Relaxed crystal structures

Zr4Ni3As8 (P-4m2), relaxed in r2SCAN:
{"group": "P-4m2", "cell": {"a": 3.814, "c": 17.586}, "sites": [["Zr", "2g", 0, 0.5, 0.1335], ["Zr", "2g", 0, 0.5, 0.6233], ["Ni", "1a", 0, 0, 0], ["Ni", "1b", 0.5, 0.5, 0], ["Ni", "1c", 0.5, 0.5, 0.5], ["As", "2e", 0, 0, 0.2551], ["As", "2f", 0.5, 0.5, 0.2551], ["As", "2g", 0, 0.5, 0.4297], ["As", "2g", 0, 0.5, 0.92]]}

OsPdSb6 (C2/m), relaxed in r2SCAN:
{"group": "C2/m", "cell": {"a": 13.275, "b": 9.376, "c": 9.379, "beta": 134.97}, "sites": [["Os", "4e", 0.25, 0.25, 0], ["Pd", "4f", 0.25, 0.25, 0.5], ["Sb", "4i", 0.1515, 0, 0.304], ["Sb", "4i", 0.1682, 0, 0.0142], ["Sb", "8j", 0.0041, 0.3461, 0.8449], ["Sb", "8j", 0.153, 0.1593, 0.6571]]}

OsPdSb6 (Pn-3), relaxed in r2SCAN:
{"group": "Pn-3", "origin": 1, "cell": {"a": 9.381}, "sites": [["Os", "4b", 0.25, 0.25, 0.25], ["Pd", "4c", 0.75, 0.75, 0.75], ["Sb", "24h", 0.0039, 0.3407, 0.1533]]}

OsPdSb6 (C2/m), relaxed in r2SCANh:
{"group": "C2/m", "cell": {"a": 13.222, "b": 9.338, "c": 9.343, "beta": 134.96}, "sites": [["Os", "4e", 0.25, 0.25, 0], ["Pd", "4f", 0.25, 0.25, 0.5], ["Sb", "4i", 0.1513, 0, 0.3038], ["Sb", "4i", 0.1682, 0, 0.0144], ["Sb", "8j", 0.0039, 0.3462, 0.845], ["Sb", "8j", 0.1529, 0.1591, 0.6569]]}

Cs6InAs3 (P21/m), relaxed in r2SCAN:
{"group": "P2_1/m", "cell": {"a": 10.577, "b": 6.385, "c": 12.296, "beta": 101.38}, "sites": [["Cs", "2e", 0.0376, 0.25, 0.0739], ["Cs", "2e", 0.0593, 0.25, 0.4587], ["Cs", "2e", 0.3685, 0.25, 0.9827], ["Cs", "2e", 0.3838, 0.25, 0.3255], ["Cs", "2e", 0.4109, 0.25, 0.6365], ["Cs", "2e", 0.7517, 0.25, 0.221], ["In", "2e", 0.8274, 0.25, 0.7222], ["As", "2e", 0.0781, 0.25, 0.772], ["As", "2e", 0.6869, 0.25, 0.8791], ["As", "2e", 0.7109, 0.25, 0.5129]]}
